Relaxed point defects in Ca4Ta6O19 (I23)

Each is one defect in a periodic cell, named by the atoms that it adds and removes. Nearby atoms may have rearranged, and its site needn't be the most stable one. Unless it was free, the lattice is the bulk crystal's, which may come from another functional.

Hf in place of one Ta atom (Ca16HfO76Ta23, charge +1), loosely relaxed in r2SCAN:
116
Lattice="-9.2567 -9.2567 0 -9.2567 0 -9.2567 0 -9.2567 -9.2567" pbc="T T T"
O -14.626 -13.989 -17.742
Ca -10.703 -10.654 -17.249
Ca -17.452 -17.438 -16.961
O -9.507 -11.899 -15.463
O -9.067 -6.59 -15.372
Ca -12.616 -15.322 -15.124
Ca -15.186 -12.495 -15.107
O -9.292 -9.24 -15.093
O -7.301 -10.795 -14.084
O -11.269 -7.667 -14.079
O -13.903 -17.169 -13.894
O -13.868 -13.905 -13.911
Ta -9.284 -10.803 -13.876
O -13.918 -10.551 -13.929
Ta -12.371 -9.284 -13.928
Ta -6.187 -9.203 -13.885
O -17.199 -13.896 -13.809
O -10.512 -13.867 -13.842
Ta -9.318 -7.685 -13.778
O -11.253 -10.852 -13.622
O -7.322 -7.65 -13.628
Ca -15.225 -15.182 -12.623
Ca -12.492 -12.685 -12.573
O -9.297 -9.249 -12.531
Ta -9.116 -13.864 -12.26
O -9.008 -11.885 -12.268
Ta -9.21 -4.6 -12.301
O -9.508 -6.585 -12.2
O -15.511 -9.512 -11.943
O -6.178 -9.415 -11.914
O -12.353 -9.011 -11.937
O -2.996 -8.962 -11.939
O -7.581 -14.144 -11.209
O -10.767 -13.651 -11.186
O -7.65 -4.833 -11.164
O -10.812 -4.387 -11.176
O -4.334 -11.204 -10.991
O -13.623 -11.256 -10.855
O -14.302 -7.287 -10.887
O -4.755 -7.228 -10.86
Ta -13.914 -9.341 -10.847
Ta -4.565 -9.212 -10.831
Ca -7.956 -10.406 -10.656
Ca -10.409 -17.227 -10.57
Ca -10.59 -8.05 -10.574
O -13.635 -13.831 -10.503
Ca -17.2 -10.61 -10.482
O -6.641 -12.065 -9.72
Ta -4.768 -12.291 -9.475
O -11.844 -6.251 -9.548
Ta -13.703 -6.185 -9.509
O -11.701 -15.472 -9.442
O -6.557 -3.086 -9.434
O -15.18 -9.428 -9.3
O -3.335 -9.344 -9.28
O -5.884 -9.204 -9.3
O -12.65 -9.085 -9.312
Ta -4.4 -6.176 -9.283
O -8.746 -15.61 -9.168
Ta -10.898 -13.617 -9.234
O -9.235 -12.792 -9.176
Ta -13.909 -12.301 -9.206
O -9.25 -9.224 -9.212
Ta -7.656 -4.729 -9.159
Ta -10.731 -4.553 -9.232
O -9.269 -3.32 -9.191
O -9.335 -0.156 -9.217
O -7.255 -15.905 -9.087
Hf -7.48 -13.867 -9.12
O -9.191 -5.926 -9.149
O -11.856 -12.035 -9.003
O -6.439 -6.164 -9.004
O -12.056 -3.205 -8.957
O -4.398 -4.602 -7.993
Ca -7.927 -7.921 -7.94
O -4.855 -11.291 -7.761
Ca -10.525 -10.388 -7.778
Ta -13.946 -9.175 -7.763
O -13.854 -7.162 -7.824
Ta -4.661 -9.308 -7.744
O -4.332 -7.323 -7.707
O -14.051 -11.182 -7.622
O -10.76 -14.146 -7.331
O -10.891 -4.904 -7.256
O -7.665 -4.379 -7.231
O -7.634 -13.55 -7.129
O -3.049 -9.511 -6.621
O -12.348 -9.306 -6.64
O -6.239 -9.071 -6.641
O -15.494 -9 -6.609
O -9.539 -11.9 -6.171
O -9.026 -6.588 -6.208
Ta -9.237 -13.88 -6.144
Ta -9.32 -4.63 -6.124
Ca -3.303 -5.939 -5.981
O -9.298 -9.252 -5.907
Ca -5.953 -3.25 -5.878
O -7.314 -10.839 -4.86
O -11.241 -7.641 -4.85
O -4.655 -7.984 -4.664
O -4.614 -4.624 -4.709
O -4.643 -1.232 -4.666
Ta -9.268 -10.788 -4.602
Ta -12.359 -9.253 -4.638
Ta -6.2 -9.238 -4.644
Ta -9.287 -7.686 -4.614
O -7.944 -4.618 -4.606
O -1.263 -4.602 -4.581
O -11.264 -10.827 -4.429
O -7.295 -7.658 -4.443
Ca -5.975 -5.902 -3.447
Ca -3.251 -3.42 -3.368
O -9.286 -9.228 -3.336
O -9.048 -11.882 -2.995
O -9.457 -6.58 -3.035
O -4.475 -4.612 -1.501

Hf in place of one Ta atom (Ca16HfO76Ta23, charge +3), loosely relaxed in r2SCAN:
116
Lattice="-9.2567 -9.2567 0 -9.2567 0 -9.2567 0 -9.2567 -9.2567" pbc="T T T"
O -14.618 -13.948 -17.769
Ca -10.716 -10.698 -17.184
Ca -17.451 -17.584 -16.921
O -9.512 -11.93 -15.431
O -9.065 -6.627 -15.408
Ca -12.568 -15.304 -15.115
Ca -15.165 -12.476 -15.141
O -9.324 -9.275 -15.089
O -7.318 -10.8 -14.068
O -11.275 -7.666 -14.076
O -13.912 -17.184 -13.894
O -13.864 -13.891 -13.924
O -13.926 -10.548 -13.916
Ta -12.385 -9.278 -13.91
Ta -6.195 -9.21 -13.889
O -17.184 -13.938 -13.819
O -10.497 -13.932 -13.836
Ta -9.298 -10.831 -13.847
Ta -9.328 -7.707 -13.786
O -11.268 -10.853 -13.594
O -7.338 -7.666 -13.646
Ca -15.233 -15.2 -12.66
Ca -12.532 -12.656 -12.544
O -9.308 -9.26 -12.527
Ta -9.142 -13.909 -12.266
O -9.006 -11.927 -12.255
Ta -9.194 -4.632 -12.304
O -9.501 -6.602 -12.206
O -3.016 -9.002 -11.962
O -15.539 -9.503 -11.949
O -6.196 -9.406 -11.915
O -12.398 -8.975 -11.928
O -7.615 -14.234 -11.159
O -10.783 -13.651 -11.194
O -7.634 -4.832 -11.167
O -10.79 -4.394 -11.178
O -4.309 -11.179 -11.006
O -4.724 -7.205 -10.887
O -13.653 -11.221 -10.83
Ta -13.961 -9.314 -10.844
Ta -4.603 -9.189 -10.837
O -14.389 -7.249 -10.844
Ca -7.979 -10.382 -10.672
Ca -10.555 -17.337 -10.607
Ca -10.614 -8.049 -10.584
O -13.583 -13.803 -10.488
Ca -17.198 -10.644 -10.522
O -6.604 -12.001 -9.745
O -11.679 -15.47 -9.455
Ta -4.694 -12.257 -9.492
Ta -13.688 -6.159 -9.509
O -11.833 -6.248 -9.546
O -6.546 -3.08 -9.421
Ta -10.929 -13.592 -9.253
O -15.225 -9.379 -9.283
O -3.327 -9.3 -9.298
O -5.884 -9.167 -9.304
O -12.686 -9.04 -9.314
Ta -4.386 -6.153 -9.297
Hf -7.455 -13.707 -9.175
O -9.244 -12.768 -9.219
Ta -13.896 -12.273 -9.18
O -9.263 -9.215 -9.215
Ta -7.636 -4.719 -9.162
Ta -10.691 -4.566 -9.234
O -9.245 -3.317 -9.191
O -9.358 -0.187 -9.225
O -8.691 -15.681 -9.056
O -9.17 -5.925 -9.148
O -11.846 -11.993 -9.004
O -6.411 -6.153 -9.014
O -12.024 -3.2 -8.959
O -7.316 -15.832 -8.913
O -4.359 -4.583 -7.989
Ca -7.92 -7.912 -7.943
O -4.825 -11.265 -7.786
Ca -10.524 -10.379 -7.764
Ta -4.636 -9.273 -7.756
Ta -13.949 -9.128 -7.768
O -13.88 -7.119 -7.812
O -4.308 -7.296 -7.711
O -14.044 -11.146 -7.622
O -10.715 -14.158 -7.371
O -10.872 -4.898 -7.26
O -7.634 -13.559 -7.166
O -7.647 -4.394 -7.222
O -12.348 -9.272 -6.651
O -6.222 -9.057 -6.651
O -3.053 -9.505 -6.609
O -15.505 -9.014 -6.606
O -9.52 -11.93 -6.185
O -9.034 -6.614 -6.203
Ta -9.218 -13.92 -6.138
Ta -9.293 -4.663 -6.124
Ca -3.269 -5.944 -5.995
O -9.295 -9.257 -5.894
Ca -5.95 -3.213 -5.875
O -7.314 -10.844 -4.88
O -11.243 -7.656 -4.824
Ta -12.38 -9.269 -4.658
Ta -6.205 -9.235 -4.661
O -4.668 -7.976 -4.665
O -4.602 -4.618 -4.715
O -4.655 -1.251 -4.685
Ta -9.262 -10.802 -4.601
Ta -9.295 -7.709 -4.598
O -7.937 -4.655 -4.582
O -1.252 -4.623 -4.601
O -11.262 -10.845 -4.482
O -7.31 -7.663 -4.435
Ca -5.98 -5.921 -3.464
Ca -3.214 -3.401 -3.378
O -9.297 -9.262 -3.328
O -9.044 -11.908 -3.013
O -9.484 -6.626 -2.979
O -4.448 -4.586 -1.508

Hf in place of one Ta atom (Ca16HfO76Ta23, charge +2, atomic moments summing to 0.8 μB), loosely relaxed in r2SCAN:
116
Lattice="-9.2567 -9.2567 0 -9.2567 0 -9.2567 0 -9.2567 -9.2567" pbc="T T T"
O -14.623 -13.943 -17.765
Ca -10.708 -10.694 -17.19
Ca -17.45 -17.639 -16.928
O -9.508 -11.932 -15.424
O -9.06 -6.632 -15.428
Ca -12.573 -15.301 -15.114
Ca -15.167 -12.494 -15.134
O -9.333 -9.279 -15.09
O -7.315 -10.795 -14.075
O -11.278 -7.665 -14.073
O -13.913 -17.181 -13.895
O -13.865 -13.894 -13.927
O -13.925 -10.547 -13.908
Ta -12.387 -9.281 -13.906
Ta -6.193 -9.208 -13.889
O -17.184 -13.934 -13.828
O -10.494 -13.931 -13.83
Ta -9.297 -10.835 -13.839
Ta -9.332 -7.701 -13.805
O -7.338 -7.667 -13.651
O -11.267 -10.853 -13.583
Ca -15.228 -15.199 -12.663
Ca -12.541 -12.66 -12.555
O -9.307 -9.258 -12.532
Ta -9.141 -13.918 -12.261
O -8.991 -11.928 -12.253
Ta -9.197 -4.633 -12.314
O -9.494 -6.608 -12.214
O -3.026 -8.992 -11.956
O -15.543 -9.498 -11.943
O -6.194 -9.404 -11.913
O -12.405 -8.965 -11.923
O -10.779 -13.637 -11.194
O -7.637 -4.837 -11.169
O -10.787 -4.405 -11.176
O -7.613 -14.233 -11.147
O -4.309 -11.177 -10.999
O -4.735 -7.2 -10.881
O -13.654 -11.218 -10.832
Ta -13.97 -9.313 -10.841
Ta -4.6 -9.184 -10.836
O -14.406 -7.241 -10.831
Ca -7.985 -10.365 -10.673
Ca -10.553 -17.371 -10.589
Ca -10.604 -8.055 -10.589
O -13.574 -13.798 -10.487
Ca -17.231 -10.639 -10.522
O -6.602 -11.982 -9.742
O -11.675 -15.47 -9.461
Ta -4.683 -12.254 -9.483
O -11.829 -6.257 -9.542
Ta -13.683 -6.151 -9.51
O -6.549 -3.078 -9.427
Ta -10.936 -13.587 -9.258
O -15.223 -9.382 -9.277
O -3.329 -9.299 -9.296
O -5.884 -9.164 -9.298
O -12.686 -9.034 -9.313
Ta -4.372 -6.151 -9.297
Hf -7.449 -13.671 -9.176
O -9.247 -12.757 -9.222
Ta -13.902 -12.272 -9.18
O -9.26 -9.216 -9.213
Ta -7.629 -4.725 -9.164
Ta -10.683 -4.569 -9.234
O -9.243 -3.325 -9.193
O -9.361 -0.196 -9.22
O -8.688 -15.665 -9.091
O -9.165 -5.93 -9.145
O -7.355 -15.867 -8.976
O -11.849 -11.986 -9.003
O -6.409 -6.153 -9.008
O -12.019 -3.204 -8.953
O -4.362 -4.578 -7.991
Ca -7.927 -7.912 -7.938
O -4.823 -11.263 -7.782
Ca -10.519 -10.378 -7.765
Ta -4.639 -9.265 -7.751
Ta -13.941 -9.124 -7.766
O -13.888 -7.113 -7.815
O -4.307 -7.292 -7.71
O -14.046 -11.144 -7.624
O -10.712 -14.159 -7.381
O -10.868 -4.9 -7.258
O -7.634 -13.576 -7.179
O -7.645 -4.395 -7.223
O -3.056 -9.503 -6.604
O -12.348 -9.268 -6.649
O -6.225 -9.063 -6.648
O -15.496 -9.009 -6.605
Ta -9.22 -13.91 -6.15
O -9.517 -11.928 -6.188
O -9.035 -6.615 -6.193
Ta -9.287 -4.668 -6.118
Ca -3.272 -5.923 -5.987
O -9.296 -9.257 -5.89
Ca -5.925 -3.225 -5.874
O -7.31 -10.845 -4.87
O -11.243 -7.656 -4.821
Ta -12.374 -9.268 -4.651
Ta -6.212 -9.234 -4.657
O -4.671 -7.978 -4.662
O -4.597 -4.617 -4.717
O -4.653 -1.248 -4.685
Ta -9.265 -10.81 -4.621
Ta -9.302 -7.71 -4.578
O -7.935 -4.658 -4.576
O -1.251 -4.636 -4.604
O -11.267 -10.84 -4.47
O -7.311 -7.664 -4.432
Ca -5.961 -5.91 -3.478
Ca -3.224 -3.415 -3.388
O -9.299 -9.264 -3.326
O -9.054 -11.912 -3.022
O -9.478 -6.628 -2.964
O -4.437 -4.582 -1.498

Hf in place of one Ta atom (Ca32HfO152Ta47, charge -1), relaxed in r2SCAN:
232
Lattice="9.2567 9.2567 -9.2567 9.2567 9.2567 9.2567 9.2567 -9.2567 -9.2567" pbc="T T T"
O 18.725 2.647 -15.483
O 18.507 0.001 -15.161
O 16.534 1.605 -14.109
O 13.885 -1.278 -13.886
Ta 15.43 0.006 -13.885
Ta 18.509 1.553 -13.882
O 17.234 4.631 -13.875
O 19.79 4.61 -13.861
O 16.535 -1.596 -13.663
Ca 12.581 3.32 -12.579
Ca 21.822 3.329 -12.583
O 18.285 2.646 -12.275
Ta 18.502 4.626 -12.339
O 12.291 -0.223 -11.905
O 15.49 0.237 -11.913
O 20.108 4.402 -11.227
O 16.9 4.852 -11.229
O 14.148 -1.968 -10.872
O 13.667 1.978 -10.859
O 14.11 7.278 -10.863
O 23.367 7.283 -10.853
Ta 13.894 -0.003 -10.801
Ca 17.208 1.303 -10.554
O 13.826 -4.636 -10.527
O 13.881 4.629 -10.535
O 23.139 4.629 -10.535
O 11.927 -2.905 -9.494
O 15.859 3.026 -9.48
O 11.906 6.232 -9.479
O 21.164 6.231 -9.479
Hf 10.85 -4.627 -9.257
Ta 13.833 -3.068 -9.273
O 12.625 0.015 -9.253
O 15.179 0.009 -9.255
Ta 13.884 3.078 -9.256
O 18.509 3.35 -9.255
Ta 10.806 4.63 -9.257
Ta 16.96 4.629 -9.257
Ta 20.058 4.629 -9.256
O 9.256 5.907 -9.255
O 18.509 5.907 -9.257
Ta 13.884 6.183 -9.26
Ta 23.139 6.178 -9.256
O 15.18 9.252 -9.26
O 21.861 9.254 -9.255
O 11.928 -6.348 -9.018
O 11.907 3.028 -9.033
O 21.165 3.027 -9.032
O 15.859 6.232 -9.036
Ca 10.546 -7.95 -7.952
O 13.822 -4.614 -7.985
O 13.884 4.632 -7.98
Ca 17.205 7.954 -7.961
Ca 26.457 7.951 -7.955
Ca 10.563 1.299 -7.949
Ta 13.9 -0.001 -7.705
O 14.111 1.984 -7.651
O 13.669 7.282 -7.657
O 22.919 7.281 -7.654
Ta 13.896 9.264 -7.713
Ta 23.135 9.262 -7.705
O 13.702 -1.966 -7.644
O 7.663 -4.844 -7.275
O 7.659 4.404 -7.283
O 16.899 4.406 -7.285
O 10.858 4.853 -7.281
O 20.108 4.855 -7.285
O 10.874 -4.394 -7.217
O 15.501 -0.206 -6.597
O 12.295 0.219 -6.602
O 15.49 9.022 -6.6
O 24.738 9.038 -6.604
O 12.292 9.482 -6.61
O 21.533 9.474 -6.6
Ta 9.278 -4.627 -6.185
O 9.025 -2.65 -6.213
O 9.484 2.652 -6.227
O 18.736 2.653 -6.237
Ta 9.259 4.627 -6.175
Ta 18.5 4.631 -6.175
O 9.029 6.603 -6.228
O 18.284 6.611 -6.239
O 18.731 11.908 -6.227
Ca 5.945 -5.919 -5.943
Ca 12.595 -3.329 -5.944
O 9.274 -0.002 -5.902
Ca 15.192 3.325 -5.928
Ca 12.585 5.936 -5.937
Ca 21.827 5.926 -5.932
O 18.511 9.258 -5.907
Ca 15.195 12.579 -5.922
O 7.288 1.595 -4.859
O 16.543 1.603 -4.852
O 11.23 7.659 -4.858
O 11.24 -1.605 -4.846
O 20.486 7.655 -4.848
O 16.534 10.854 -4.846
O 19.791 4.646 -4.651
Ta 9.263 -1.552 -4.624
O 13.895 -1.277 -4.628
Ta 6.184 -0.005 -4.636
Ta 12.344 -0.004 -4.627
Ta 15.441 0.006 -4.621
O 4.637 1.276 -4.63
O 13.89 1.279 -4.62
Ta 9.263 1.544 -4.627
Ta 18.519 1.552 -4.635
O 7.977 4.628 -4.632
O 10.534 4.63 -4.628
O 13.882 4.629 -4.625
O 17.236 4.627 -4.64
Ta 9.254 7.71 -4.63
Ta 18.509 7.704 -4.633
O 13.881 7.977 -4.63
Ta 12.335 9.259 -4.635
Ta 15.43 9.252 -4.627
Ta 21.591 9.253 -4.622
O 13.885 10.534 -4.627
O 23.137 10.536 -4.627
Ta 18.511 10.804 -4.627
O 13.888 13.882 -4.618
O 23.139 13.881 -4.63
O 7.286 -1.601 -4.402
O 16.543 -1.596 -4.4
O 11.239 1.598 -4.404
O 16.534 7.653 -4.404
O 11.229 10.858 -4.412
O 20.487 10.855 -4.404
O 18.511 9.256 -3.353
Ca 5.934 -3.325 -3.33
Ca 15.191 -3.32 -3.321
O 9.264 0.002 -3.344
Ca 3.334 3.323 -3.322
Ca 12.578 3.328 -3.317
Ca 5.936 5.933 -3.333
Ca 15.201 5.919 -3.315
O 9.258 9.256 -3.35
Ta 9.251 4.629 -3.078
Ta 18.54 4.627 -3.072
Ta 18.516 13.887 -3.082
O 9.48 -2.653 -3.021
O 18.287 2.65 -3.044
O 9.034 2.653 -3.03
O 9.477 6.606 -3.031
O 18.725 6.609 -3.032
O 18.291 11.911 -3.028
O 3.037 -0.217 -2.656
O 12.291 -0.227 -2.651
O 6.243 0.211 -2.66
O 12.276 9.039 -2.658
O 15.481 9.476 -2.652
O 15.493 0.233 -2.645
O 10.851 4.408 -1.979
O 20.136 4.397 -2.04
O 16.919 4.843 -1.985
O 7.65 4.853 -1.984
O 20.116 13.664 -1.975
O 16.916 14.11 -1.976
Ta 4.642 0.007 -1.553
O 4.443 1.972 -1.613
O 13.647 1.973 -1.596
O 14.091 7.281 -1.608
Ta 13.877 9.253 -1.552
O 13.659 11.233 -1.602
Ta 13.892 0.007 -1.545
Ca 10.562 -1.301 -1.306
Ca 7.943 1.323 -1.293
Ca 17.222 1.353 -1.278
O 13.858 4.629 -1.284
Ca 10.557 7.943 -1.302
Ca 19.799 7.948 -1.308
Ca 17.202 10.562 -1.304
O 6.588 3.043 -0.22
O 15.831 3.043 -0.221
O 11.896 6.231 -0.219
O 15.859 12.286 -0.225
O 3.368 -0.005 -0.005
O 9.255 0.004 -0.003
O 15.162 0.006 0.007
Ta 4.576 3.073 0.016
Ta 13.885 3.088 0.003
O 18.482 3.319 -0.025
O 9.248 3.351 -0.001
Ta 7.681 4.629 0
Ta 10.796 4.629 0
Ta 17.019 4.629 -0.003
O 9.248 5.907 0.002
O 18.481 5.939 0.019
Ta 13.885 6.17 -0.002
O 9.254 9.25 0.003
O 12.604 9.261 -0.003
O 15.161 9.254 -0.007
O 18.505 9.265 0.004
Ta 13.882 12.336 -0.002
O 18.514 12.607 -0.002
Ta 16.965 13.885 -0.001
O 18.505 18.504 -0.003
O 11.896 3.027 0.222
O 6.588 6.214 0.22
O 15.832 6.214 0.219
O 15.86 15.484 0.222
Ca 10.557 1.313 1.301
O 13.862 4.63 1.285
Ca 7.941 7.934 1.292
Ca 17.219 7.905 1.278
Ca 10.56 10.557 1.304
O 13.886 13.885 1.278
Ta 13.892 9.251 1.544
O 4.894 1.972 1.615
O 14.091 1.977 1.609
O 13.65 7.284 1.597
O 14.111 11.231 1.596
O 7.648 4.405 1.984
O 10.851 4.849 1.98
O 15.492 9.025 2.645
O 12.29 9.483 2.649
O 9.031 6.604 3.028
Ta 9.25 4.628 3.077
Ca 12.58 5.927 3.316
O 9.261 9.255 3.343
Ca 15.193 12.577 3.319
O 11.238 7.657 4.401
O 7.976 4.63 4.632
O 10.534 4.628 4.628
Ta 9.261 7.713 4.625
O 13.889 7.977 4.62
Ta 12.343 9.259 4.625
O 13.889 13.884 4.62
O 11.239 10.86 4.841
O 9.274 9.258 5.9
O 9.484 6.605 6.226
Ca 10.562 7.958 7.946

N in place of one O atom (Ca16NO75Ta24, charge +1), loosely relaxed in r2SCAN:
116
Lattice="-9.2567 -9.2567 0 -9.2567 0 -9.2567 0 -9.2567 -9.2567" pbc="T T T"
Ca -17.484 -16.96 -17.354
O -13.882 -13.815 -17.177
Ca -10.606 -10.46 -17.17
O -9.508 -11.95 -15.511
O -9.013 -6.623 -15.446
Ca -12.506 -15.062 -15.207
Ca -15.152 -12.558 -15.187
O -9.332 -9.292 -15.19
O -7.262 -10.871 -14.364
O -11.152 -7.698 -13.967
O -17.192 -13.902 -13.872
O -10.544 -13.916 -13.906
Ta -9.368 -10.852 -13.932
Ta -9.166 -7.781 -13.885
O -7.127 -7.829 -13.853
O -13.901 -13.898 -13.85
O -13.892 -10.525 -13.829
Ta -6.181 -9.531 -13.705
Ta -12.39 -9.19 -13.723
O -11.251 -10.833 -13.603
Ca -15.338 -15.082 -12.592
O -9.068 -9.333 -12.636
Ca -12.665 -12.568 -12.458
Ta -9.276 -13.945 -12.356
O -8.96 -11.954 -12.398
O -9.29 -6.653 -12.29
Ta -9.284 -4.665 -12.332
O -3.238 -8.926 -12.055
O -6.259 -9.557 -11.835
O -15.489 -9.461 -11.837
O -12.358 -9.026 -11.812
O -7.672 -14.112 -11.24
O -10.823 -13.611 -11.231
O -7.646 -4.79 -11.221
O -10.856 -4.437 -11.24
O -4.904 -7.222 -10.887
O -13.62 -11.192 -10.771
O -4.381 -11.147 -10.753
O -14.096 -7.239 -10.831
Ca -10.658 -17.234 -10.678
Ta -4.613 -9.205 -10.676
Ca -8.038 -10.602 -10.602
Ta -13.972 -9.238 -10.568
O -13.884 -13.792 -10.508
Ca -17.302 -10.598 -10.517
Ca -10.616 -7.937 -10.482
O -11.914 -15.433 -9.517
O -6.579 -12.236 -9.477
O -11.895 -6.174 -9.48
O -6.6 -2.968 -9.408
O -9.361 -18.463 -9.321
Ta -7.68 -13.812 -9.283
O -9.24 -12.549 -9.272
O -9.213 -9.233 -9.288
O -3.304 -9.149 -9.25
Ta -13.876 -6.106 -9.294
Ta -4.641 -6.07 -9.32
Ta -7.691 -4.587 -9.268
O -9.236 -3.309 -9.296
O -9.238 -15.12 -9.247
Ta -10.803 -13.868 -9.247
Ta -4.591 -12.268 -9.15
O -12.458 -9.185 -9.184
O -5.9 -9.117 -9.184
O -9.242 -5.869 -9.249
Ta -10.779 -4.595 -9.244
Ta -13.897 -12.197 -9.118
N -15.178 -9.254 -9.073
O -6.581 -15.414 -9.026
O -11.899 -12.288 -8.98
O -6.597 -6.191 -9.049
O -11.874 -2.98 -9.016
Ca -10.392 -10.652 -7.995
Ca -7.896 -7.936 -8.004
O -4.692 -4.55 -7.955
O -15.653 -9.108 -7.793
O -13.543 -7.197 -7.66
O -4.377 -7.166 -7.657
O -4.819 -11.123 -7.636
Ta -13.601 -9.133 -7.576
Ta -4.622 -9.095 -7.603
O -14.044 -11.15 -7.501
O -10.804 -14.123 -7.276
O -7.648 -13.647 -7.289
O -10.847 -4.833 -7.291
O -7.653 -4.429 -7.279
O -11.994 -9.692 -6.629
O -3.061 -9.372 -6.514
O -6.201 -8.982 -6.53
O -9.11 -6.65 -6.261
Ta -9.207 -13.9 -6.162
O -9.464 -11.941 -6.18
Ta -9.23 -4.665 -6.184
Ca -5.869 -3.466 -5.992
O -9.264 -9.31 -5.894
Ca -3.225 -5.946 -5.869
O -14.012 -8.615 -5.516
O -11.347 -7.752 -4.865
O -7.279 -10.854 -4.813
Ta -12.318 -9.488 -4.685
Ta -9.357 -7.755 -4.682
Ta -9.238 -10.84 -4.59
O -4.659 -7.934 -4.552
O -7.972 -4.724 -4.647
O -4.618 -4.717 -4.605
O -1.251 -4.71 -4.619
Ta -6.191 -9.27 -4.524
O -11.243 -11.01 -4.353
O -7.381 -7.724 -4.379
O -4.601 -1.51 -4.38
Ca -5.977 -6.017 -3.372
O -9.402 -9.292 -3.342
Ca -3.449 -3.378 -3.207
O -9.538 -6.633 -3.055
O -9.014 -11.946 -3.016
O -4.583 -4.558 -1.247

N in place of one O atom (Ca16NO75Ta24, charge +3, atomic moments summing to 1.5 μB), loosely relaxed in r2SCAN:
116
Lattice="-9.2567 -9.2567 0 -9.2567 0 -9.2567 0 -9.2567 -9.2567" pbc="T T T"
Ca -16.981 -17.687 -17.399
O -14.52 -13.802 -17.423
Ca -10.544 -10.667 -17.299
O -9.416 -11.851 -15.459
Ca -14.972 -12.461 -15.221
Ca -12.497 -15.261 -15.051
O -9.113 -9.163 -15.118
O -11.13 -7.633 -14.209
O -17.826 -14.763 -14.08
O -7.205 -10.85 -14.099
O -13.815 -10.508 -13.98
Ta -6.097 -9.288 -13.953
O -13.815 -17.163 -13.887
O -13.828 -13.88 -13.854
Ta -9.196 -10.698 -13.889
Ta -12.252 -9.195 -13.938
O -10.5 -13.8 -13.781
O -7.212 -7.656 -13.782
Ta -9.15 -7.572 -13.842
O -11.149 -10.777 -13.63
Ca -15.153 -15.312 -12.708
Ca -12.437 -12.596 -12.564
O -9.154 -9.131 -12.598
Ta -9.452 -4.727 -12.399
O -8.927 -11.803 -12.264
Ta -9.088 -13.77 -12.217
O -9.701 -6.671 -12.169
O -15.424 -9.519 -11.984
O -6.193 -9.296 -11.962
O -12.316 -8.968 -11.952
O -2.973 -9.027 -11.886
O -7.79 -4.856 -11.334
O -10.945 -4.397 -11.259
O -10.635 -13.517 -11.05
O -4.508 -11.149 -10.97
O -7.79 -14.036 -10.88
Ta -13.888 -9.273 -10.861
O -14.211 -7.266 -10.863
O -4.772 -7.144 -10.893
O -13.617 -11.22 -10.835
Ca -17.235 -10.748 -10.823
Ta -4.633 -9.115 -10.837
Ca -7.873 -10.291 -10.669
Ca -10.559 -17.367 -10.545
Ca -10.633 -7.969 -10.503
O -13.25 -13.782 -10.318
O -6.543 -3.134 -9.58
O -12.05 -6.137 -9.465
O -11.816 -15.619 -9.438
Ta -4.719 -12.228 -9.432
O -6.754 -12.074 -9.426
O -9.199 -0.259 -9.429
O -15.089 -9.296 -9.269
O -3.308 -9.254 -9.306
O -12.539 -9.157 -9.281
O -5.856 -9.17 -9.306
Ta -14 -6.176 -9.319
O -9.317 -5.941 -9.274
Ta -7.781 -4.661 -9.327
O -9.313 -3.346 -9.349
Ta -11.198 -13.821 -9.246
Ta -13.903 -12.215 -9.177
O -9.215 -9.2 -9.244
Ta -4.606 -6.147 -9.203
Ta -10.833 -4.644 -9.246
O -6.563 -6.172 -9.147
O -12.065 -3.139 -9.05
O -6.785 -15.642 -9.014
Ta -7.372 -13.813 -8.866
O -11.857 -12.068 -8.897
O -9.319 -13.699 -8.681
O -4.681 -4.574 -7.968
Ca -10.579 -10.313 -7.89
Ca -7.955 -7.91 -7.882
O -4.8 -11.201 -7.753
O -0.581 -7.3 -7.823
Ta -4.541 -9.261 -7.742
Ta -13.754 -9.156 -7.729
O -13.706 -7.174 -7.669
O -4.374 -7.248 -7.676
O -14.041 -11.155 -7.597
O -7.761 -4.423 -7.358
O -10.84 -4.793 -7.264
O -11.219 -14.163 -7.222
N -9.327 -15.986 -6.859
O -7.606 -13.588 -6.942
O -2.952 -9.482 -6.657
O -6.162 -9.002 -6.668
O -12.222 -9.307 -6.59
O -15.371 -9.042 -6.627
Ta -9.556 -13.776 -6.355
O -9.557 -11.859 -6.379
O -9.028 -6.534 -6.128
Ta -9.287 -4.576 -6.088
O -9.185 -9.179 -5.967
Ca -6.013 -3.381 -5.966
Ca -3.466 -5.996 -5.818
O -7.221 -10.835 -4.976
Ta -9.196 -10.747 -4.765
Ta -6.093 -9.248 -4.714
O -4.55 -7.949 -4.726
O -11.132 -7.625 -4.745
O -1.463 -4.416 -4.715
Ta -12.267 -9.177 -4.58
O -7.896 -4.574 -4.556
O -4.714 -4.588 -4.614
O -4.543 -1.233 -4.607
O -11.153 -10.766 -4.471
Ta -9.143 -7.653 -4.535
O -7.186 -7.64 -4.415
Ca -3.322 -3.219 -3.514
O -9.149 -9.305 -3.378
O -8.929 -12.074 -3.347
Ca -5.982 -5.83 -3.276
O -9.356 -6.542 -2.982
O -4.821 -4.599 -1.329
